Relaxed point defects in Hf3N (R-3c)

Each is one defect in a periodic cell, named by the atoms that it adds and removes. Nearby atoms may have rearranged, and its site needn't be the most stable one. Unless it was free, the lattice is the bulk crystal's, which may come from another functional.

One interstitial B atom (BHf48N16), relaxed in r2SCAN with the lattice free:
65
Lattice="5.5694 9.6465 0 5.5694 -9.6465 0 0 25.7241 -10.3823" pbc="T T T"
N 2.791 20.921 -10.369
N 5.572 25.724 -10.368
N 11.121 25.718 -10.369
N 2.803 30.534 -10.369
Hf 3.727 16.058 -9.072
Hf 6.418 17.69 -9.062
Hf 9.295 19.313 -9.072
Hf 3.76 19.362 -9.062
Hf 6.537 20.828 -9.062
Hf 3.693 22.508 -9.072
Hf 9.174 22.529 -9.075
Hf 1.004 24.202 -9.075
Hf 6.518 24.187 -9.058
Hf 3.767 25.673 -9.058
Hf 6.429 27.312 -9.058
Hf 6.538 30.441 -9.075
B 5.572 12.862 -7.897
N 5.566 9.642 -7.768
N 2.786 14.477 -7.768
N 8.363 14.467 -7.768
N 5.572 19.293 -7.768
Hf 4.623 8.092 -6.463
Hf 7.398 9.557 -6.461
Hf 4.691 11.261 -6.479
Hf 1.796 12.933 -6.461
Hf 7.398 12.9 -6.479
Hf 4.626 14.425 -6.479
Hf 10.177 14.425 -6.463
Hf 1.915 16.069 -6.463
Hf 7.521 16.096 -6.461
Hf 4.611 17.744 -6.469
Hf 7.393 19.235 -6.469
Hf 4.711 20.9 -6.469
N 5.554 3.212 -5.173
N 8.368 8.025 -5.173
N 2.793 8.056 -5.173
N 5.572 12.862 -5.105
Hf 6.535 1.665 -3.876
Hf 3.757 3.151 -3.853
Hf 6.435 4.822 -3.872
Hf 3.746 6.488 -3.872
Hf 9.319 6.5 -3.853
Hf 0.963 7.98 -3.876
Hf 6.534 7.983 -3.872
Hf 3.638 9.642 -3.853
Hf 9.217 9.648 -3.876
Hf 6.53 11.298 -3.868
Hf 3.738 12.815 -3.868
Hf 6.448 14.474 -3.868
N 5.575 -3.216 -2.571
N 2.785 1.605 -2.571
N 8.355 1.611 -2.571
N 5.572 6.431 -2.58
Hf 4.62 -4.762 -1.275
Hf 7.392 -3.285 -1.283
Hf 4.708 -1.602 -1.283
Hf 1.816 0.066 -1.283
Hf 7.391 0.053 -1.283
Hf 4.617 1.549 -1.283
Hf 10.172 1.557 -1.275
Hf 1.923 3.206 -1.275
Hf 7.507 3.219 -1.283
Hf 4.605 4.883 -1.308
Hf 7.395 6.368 -1.308
Hf 4.715 8.042 -1.308

One interstitial Cu atom (CuHf48N16), relaxed in r2SCAN with the lattice free:
65
Lattice="5.6044 9.7071 0 5.6044 -9.7071 0 0 25.8855 -10.3429" pbc="T T T"
Hf 3.788 16.107 -9.051
Hf 6.469 17.79 -9.078
Hf 3.784 19.486 -9.11
Hf 6.558 20.98 -9.089
Hf 9.257 22.643 -9.051
Hf 3.654 22.653 -9.11
Hf 0.973 24.308 -9.089
Hf 6.578 24.345 -9.051
Hf 3.78 25.826 -9.078
Hf 6.488 27.515 -9.089
Hf 3.769 29.186 -9.078
Hf 6.581 30.664 -9.11
N 5.615 19.429 -7.802
N 2.788 24.267 -7.802
N 8.409 24.268 -7.773
N 5.615 29.106 -7.802
Hf 4.778 11.287 -6.512
Hf 7.439 12.981 -6.516
Hf 4.646 14.476 -6.495
Hf 1.958 16.197 -6.495
Hf 7.525 16.182 -6.504
Hf 10.249 17.838 -6.504
Hf 4.653 17.906 -6.512
Hf 1.855 19.364 -6.516
Hf 7.453 19.369 -6.504
Hf 4.724 21.044 -6.516
Hf 7.415 22.715 -6.495
Hf 4.587 24.196 -6.512
N 5.641 12.924 -5.212
N 2.804 17.835 -5.212
N 8.409 17.796 -5.228
N 5.573 22.629 -5.212
Cu 2.805 14.56 -4.502
Hf 3.725 6.545 -3.902
Hf 6.55 8.048 -3.914
Hf 1.007 8.064 -3.902
Hf 3.682 9.658 -3.902
Hf 9.285 9.77 -3.922
Hf 6.625 11.343 -3.922
Hf 0.968 11.353 -3.914
Hf 9.317 12.861 -3.922
Hf 6.501 14.573 -3.914
Hf 6.149 4.808 -3.84
Hf 9.5 6.833 -3.84
Hf 3.973 12.626 -3.84
N 2.805 1.618 -2.584
N 0.043 6.486 -2.607
N 5.574 6.498 -2.607
N 2.798 11.283 -2.607
Hf 7.571 3.226 -1.354
Hf 10.238 4.941 -1.354
Hf 7.418 6.393 -1.354
Hf 4.783 -1.576 -1.284
Hf 7.453 0.053 -1.307
Hf 4.65 1.589 -1.316
Hf 1.907 3.23 -1.316
Hf 4.582 4.928 -1.284
Hf 1.836 6.425 -1.307
Hf 4.73 8.082 -1.307
Hf 7.462 9.741 -1.316
Hf 4.654 11.209 -1.284
N 8.409 4.853 -0.066
N 8.381 -4.852 -0.015
N 5.622 0.023 -0.015
N 5.619 9.682 -0.015

One interstitial P atom (Hf48N16P), relaxed in r2SCAN with the lattice free:
65
Lattice="5.5872 9.6774 0 5.5872 -9.6774 0 0 25.8064 -10.3961" pbc="T T T"
Hf 6.62 20.759 -9.211
Hf 3.535 22.619 -9.211
Hf 6.688 24.36 -9.211
Hf 3.813 16.08 -9.107
Hf 6.474 17.712 -9.107
Hf 3.756 19.379 -9.132
Hf 9.315 22.571 -9.132
Hf 0.969 24.269 -9.107
Hf 3.771 25.789 -9.132
Hf 6.478 27.441 -9.115
Hf 3.805 29.078 -9.115
Hf 6.559 30.575 -9.115
P 5.614 22.579 -7.994
N 2.847 14.502 -7.816
N 5.59 19.337 -7.816
N 2.819 24.222 -7.816
N 5.614 29.031 -7.817
Hf 4.645 8.126 -6.509
Hf 4.756 11.291 -6.509
Hf 7.416 12.974 -6.516
Hf 4.661 14.467 -6.507
Hf 1.982 16.144 -6.516
Hf 7.53 16.133 -6.507
Hf 4.652 17.784 -6.507
Hf 1.854 19.289 -6.509
Hf 7.445 19.265 -6.516
Hf 1.927 12.963 -6.44
Hf 10.198 14.516 -6.44
Hf 4.718 20.903 -6.44
N 2.821 8.07 -5.218
N 5.62 12.898 -5.218
N 2.815 17.738 -5.218
N 5.614 3.225 -5.125
Hf 6.483 4.845 -3.915
Hf 3.777 6.532 -3.901
Hf 6.568 8.004 -3.926
Hf 3.69 9.686 -3.926
Hf 9.256 9.657 -3.901
Hf 0.996 11.339 -3.915
Hf 6.585 11.338 -3.926
Hf 3.81 12.839 -3.901
Hf 9.363 12.844 -3.915
Hf 6.483 14.516 -3.92
Hf 3.785 16.181 -3.92
Hf 6.576 17.685 -3.92
N 2.828 1.601 -2.617
N 5.601 6.45 -2.617
N 2.827 11.301 -2.617
N 5.614 16.128 -2.628
Hf 4.762 -1.61 -1.345
Hf 7.448 0.085 -1.348
Hf 4.647 1.554 -1.316
Hf 1.979 3.207 -1.348
Hf 7.545 3.222 -1.316
Hf 4.651 4.898 -1.316
Hf 10.227 4.904 -1.345
Hf 1.854 6.38 -1.345
Hf 7.417 6.382 -1.348
Hf 4.74 8.071 -1.321
Hf 7.441 9.722 -1.321
Hf 4.661 11.236 -1.321
N 5.605 0.02 -0.039
N 2.844 4.835 -0.039
N 8.394 4.819 -0.039
N 5.614 9.676 -0.031

One interstitial S atom (Hf48N16S), relaxed in r2SCAN with the lattice free:
65
Lattice="5.5836 9.6711 0 5.5836 -9.6711 0 0 25.7896 -10.3929" pbc="T T T"
Hf 6.456 17.734 -9.115
Hf 3.761 19.389 -9.115
Hf 6.542 20.896 -9.115
Hf 3.639 22.544 -9.14
Hf 9.239 22.565 -9.111
Hf 0.969 24.234 -9.111
Hf 6.556 24.239 -9.123
Hf 3.76 25.721 -9.123
Hf 9.367 25.722 -9.14
Hf 6.442 27.401 -9.123
Hf 3.751 29.094 -9.14
Hf 6.549 30.562 -9.111
N 5.586 19.34 -7.823
N 2.767 24.162 -7.831
N 8.403 24.158 -7.831
N 5.588 29.041 -7.831
Hf 2.054 16.142 -6.61
Hf 10.121 17.88 -6.61
Hf 4.582 23.997 -6.61
Hf 4.721 11.3 -6.509
Hf 7.397 12.94 -6.509
Hf 4.639 14.437 -6.509
Hf 7.469 16.109 -6.535
Hf 4.636 17.8 -6.508
Hf 1.846 19.324 -6.535
Hf 7.394 19.286 -6.508
Hf 4.728 20.932 -6.508
Hf 7.442 22.586 -6.535
S 5.586 6.445 -5.361
N 5.586 12.892 -5.215
N 2.78 17.749 -5.217
N 8.366 17.705 -5.217
N 5.612 22.564 -5.217
Hf 3.634 9.682 -3.913
Hf 9.251 9.675 -3.907
Hf 0.967 11.327 -3.907
Hf 6.555 11.342 -3.906
Hf 3.759 12.828 -3.906
Hf 9.342 12.807 -3.913
Hf 6.444 14.506 -3.906
Hf 3.782 16.188 -3.913
Hf 6.54 17.675 -3.907
Hf 6.484 4.765 -3.831
Hf 3.682 6.507 -3.831
Hf 6.592 8.062 -3.831
N 2.8 11.272 -2.615
N 8.382 11.29 -2.615
N 5.576 16.115 -2.615
N 5.586 6.445 -2.53
Hf 7.388 -3.287 -1.306
Hf 4.717 -1.61 -1.317
Hf 7.412 0.049 -1.317
Hf 1.84 0.079 -1.306
Hf 4.628 1.553 -1.317
Hf 1.924 3.23 -1.325
Hf 7.529 3.2 -1.306
Hf 4.615 4.884 -1.32
Hf 10.201 4.881 -1.325
Hf 7.423 6.384 -1.32
Hf 4.72 8.066 -1.32
Hf 4.632 11.224 -1.325
N 5.586 -0.003 -0.024
N 2.789 4.847 -0.019
N 8.368 4.821 -0.019
N 5.601 9.666 -0.019

One interstitial O atom (Hf48N16O), relaxed in r2SCAN with the lattice free:
65
Lattice="5.562 9.6337 0 5.562 -9.6337 0 0 25.6899 -10.3556" pbc="T T T"
Hf 3.744 16.008 -9.061
Hf 6.432 17.667 -9.082
Hf 3.745 19.331 -9.086
Hf 6.528 20.815 -9.084
Hf 3.638 22.477 -9.086
Hf 9.214 22.473 -9.061
Hf 0.961 24.145 -9.084
Hf 6.516 24.137 -9.061
Hf 3.735 25.636 -9.082
Hf 6.423 27.292 -9.084
Hf 3.745 28.949 -9.082
Hf 6.529 30.445 -9.086
N 5.572 19.275 -7.787
N 2.774 24.087 -7.787
N 8.345 24.084 -7.813
N 5.567 28.891 -7.787
Hf 4.718 11.222 -6.502
Hf 7.378 12.903 -6.498
Hf 4.609 14.389 -6.483
Hf 1.924 16.063 -6.483
Hf 7.471 16.059 -6.494
Hf 4.612 17.74 -6.502
Hf 10.171 17.706 -6.494
Hf 1.827 19.203 -6.498
Hf 7.395 19.22 -6.494
Hf 4.708 20.879 -6.498
Hf 7.379 22.533 -6.483
Hf 4.583 24.023 -6.502
N 0.02 12.856 -5.193
N 5.546 12.855 -5.193
N 2.784 17.641 -5.193
N 8.345 17.662 -5.196
O 2.783 14.45 -5.112
Hf 6.455 4.829 -3.896
Hf 3.737 6.482 -3.906
Hf 6.515 7.983 -3.885
Hf 3.646 9.627 -3.906
Hf 9.202 9.634 -3.911
Hf 0.956 11.282 -3.885
Hf 6.527 11.3 -3.911
Hf 3.718 12.807 -3.896
Hf 9.308 12.784 -3.911
Hf 6.441 14.452 -3.885
Hf 3.739 16.081 -3.896
Hf 6.53 17.609 -3.906
N 5.546 6.414 -2.613
N 2.8 11.228 -2.613
N 8.345 11.239 -2.609
N 5.566 16.076 -2.613
Hf 4.702 -1.602 -1.307
Hf 7.387 0.062 -1.309
Hf 4.602 1.547 -1.315
Hf 1.925 3.209 -1.315
Hf 7.484 3.215 -1.328
Hf 4.602 4.871 -1.307
Hf 10.164 4.872 -1.328
Hf 1.818 6.364 -1.309
Hf 7.388 6.363 -1.328
Hf 4.707 8.024 -1.309
Hf 7.386 9.694 -1.315
Hf 4.609 11.182 -1.307
N 5.567 -0.002 -0.017
N 2.783 4.82 -0.017
N 8.345 4.817 -0.028
N 5.562 9.632 -0.017

One interstitial C atom (CHf48N16), relaxed in r2SCAN with the lattice free:
65
Lattice="5.5651 9.639 0 5.5651 -9.639 0 0 25.7041 -10.3694" pbc="T T T"
N 8.339 20.892 -10.362
N 0.029 25.698 -10.362
N 8.346 30.492 -10.362
Hf 3.78 15.987 -9.08
Hf 6.441 17.665 -9.068
Hf 3.748 19.316 -9.068
Hf 9.308 19.357 -9.08
Hf 6.525 20.823 -9.068
Hf 3.625 22.459 -9.08
Hf 9.219 22.492 -9.073
Hf 0.974 24.136 -9.073
Hf 6.52 30.454 -9.073
Hf 6.513 24.154 -9.042
Hf 3.766 25.649 -9.042
Hf 6.435 27.28 -9.042
N 2.779 14.455 -7.767
N 0.006 19.256 -7.767
N 5.571 19.268 -7.767
N 2.799 24.093 -7.767
C 5.571 25.694 -7.682
Hf 4.632 8.055 -6.48
Hf 7.412 9.605 -6.459
Hf 4.719 11.248 -6.485
Hf 1.848 12.866 -6.459
Hf 7.377 12.901 -6.485
Hf 4.617 14.377 -6.485
Hf 1.895 16.049 -6.48
Hf 7.454 16.054 -6.459
Hf 4.608 17.732 -6.48
Hf 7.383 19.201 -6.48
Hf 4.723 20.87 -6.48
Hf 4.622 24.061 -6.48
N 2.786 8.025 -5.179
N 0.005 12.839 -5.179
N 5.571 12.842 -5.179
N 2.792 17.662 -5.179
Hf 3.755 3.145 -3.878
Hf 6.429 4.808 -3.869
Hf 3.75 6.477 -3.869
Hf 9.312 6.479 -3.878
Hf 0.962 7.961 -3.882
Hf 6.535 7.963 -3.869
Hf 3.647 9.624 -3.878
Hf 9.214 9.635 -3.882
Hf 0.973 11.291 -3.882
Hf 6.528 11.296 -3.879
Hf 3.754 12.786 -3.879
Hf 6.431 14.444 -3.879
N 2.793 1.6 -2.592
N 5.571 6.416 -2.586
N 2.79 11.23 -2.592
N 5.566 16.057 -2.592
Hf 4.61 -4.777 -1.292
Hf 4.692 -1.623 -1.286
Hf 7.407 0.035 -1.286
Hf 4.614 1.557 -1.286
Hf 1.923 3.206 -1.292
Hf 7.502 3.201 -1.309
Hf 4.609 4.868 -1.295
Hf 1.822 6.351 -1.309
Hf 7.393 6.356 -1.295
Hf 4.712 8.023 -1.295
Hf 7.39 9.695 -1.309
Hf 4.615 11.18 -1.292
N 5.571 -0.01 -0.065
